Relaxed structures: AgNbO3/SrSnO3 on Ba0.5Pb0.5TiO3(001)

Each layer is strained to the substrate's lattice, and an alloy is one ordered cell. In a superlattice, the layers' middles were held while the interfaces relaxed.

A superlattice of the two layers (Ag11Nb11O72Sn13Sr13), relaxed in r2SCAN:
120
Lattice="5.606 0 0 0 5.606 0 0 0.2551 48.4239" pbc="T T T"
Nb 0.027 5.578 0.013
O 4.026 1.121 0.06
O 4.438 3.978 0.065
Ag 2.827 0.103 1.94
Ag 5.588 2.887 1.92
O 0.326 5.612 1.94
O 2.454 2.754 1.991
O 4.433 1.673 3.673
O 4.004 4.475 3.652
Nb 0.037 0.263 3.927
Nb 2.776 3.07 3.887
O 1.598 1.273 4.167
O 1.214 4.094 4.155
Ag 2.822 0.138 5.897
O 5.246 0.084 5.857
O 3.153 2.894 5.858
Ag 5.583 2.942 5.888
O 1.281 1.645 7.559
O 1.522 4.448 7.559
Nb 0 0.126 7.811
Nb 2.803 2.929 7.811
O 4.084 1.41 8.063
O 4.325 4.213 8.063
O 0.364 0.157 9.764
Ag 2.81 0.157 9.764
O 2.439 2.96 9.764
Ag 5.599 2.96 9.764
O 4.325 1.708 11.464
O 4.084 4.511 11.464
Nb 0 0.189 11.716
Nb 2.803 2.992 11.716
O 1.522 1.473 11.968
O 1.281 4.276 11.968
Ag 2.796 0.22 13.669
O 5.242 0.22 13.669
Ag 0.007 3.023 13.669
O 3.167 3.023 13.669
O 1.212 1.841 15.393
O 1.592 4.641 15.368
Nb 2.783 2.862 15.619
Nb 0.026 5.665 15.616
O 4.004 1.455 15.866
O 4.415 4.255 15.852
Ag 2.759 0.225 17.54
O 0.311 0.303 17.572
Ag 5.585 3.059 17.592
O 2.509 3.159 17.564
O 4.388 1.956 19.374
O 3.976 4.803 19.363
Nb 5.456 0.386 19.514
Nb 2.638 3.154 19.555
O 1.605 1.568 19.709
O 1.242 4.411 19.759
O 5.381 0.31 21.462
O 3.072 3.208 21.469
Sr 2.746 0.359 21.593
Ag 5.541 3.213 21.635
O 1.109 2.029 23.309
O 1.666 4.849 23.518
Sn 5.574 0.357 23.56
Sn 2.788 3.153 23.561
O 3.874 1.452 23.652
O 4.404 4.336 23.829
Sr 2.781 0.327 25.632
O 0.169 0.455 25.627
O 2.6 3.043 25.629
Sr 0.007 3.126 25.635
O 4.501 2.028 27.649
O 3.916 4.813 27.569
Sn 0.004 0.33 27.696
Sn 2.793 3.119 27.697
O 1.094 4.227 27.746
O 1.706 1.416 27.844
Sr 2.836 0.296 29.776
O 5.482 0.289 29.771
Sr 5.592 3.121 29.766
O 2.912 3.163 29.771
Sn 0 0.311 31.843
O 1.092 2.022 31.786
Sn 2.803 3.114 31.843
O 1.711 4.825 31.786
O 3.895 1.403 31.9
O 4.514 4.206 31.9
O 0.092 0.304 33.916
Sr 2.787 0.304 33.916
Sr 0.016 3.107 33.916
O 2.711 3.107 33.916
O 4.514 2.008 35.931
O 3.895 4.811 35.931
Sn 0 0.297 35.988
O 1.711 1.389 36.045
Sn 2.803 3.1 35.988
O 1.092 4.192 36.045
Sr 2.819 0.29 38.061
O 5.514 0.29 38.061
O 2.895 3.093 38.061
Sr 5.59 3.093 38.061
Sn 0.004 0.283 40.137
O 1.091 1.994 40.067
Sn 2.8 3.086 40.136
O 1.713 4.797 40.067
O 3.901 1.38 40.209
O 4.508 4.183 40.208
O 0.143 0.261 42.212
Sr 2.781 0.284 42.209
Sr 0.023 3.088 42.207
O 2.662 3.066 42.213
O 4.511 1.965 44.167
O 3.901 4.77 44.171
Sn 5.599 0.262 44.286
Sn 2.812 3.064 44.285
O 1.69 1.372 44.403
O 1.114 4.177 44.401
O 3.032 3.036 46.348
Sr 5.596 3.056 46.349
Sr 2.821 0.246 46.351
O 5.395 5.837 46.369
O 1.225 1.736 48.104
O 1.52 4.588 48.103
Sn 2.794 3.027 48.413
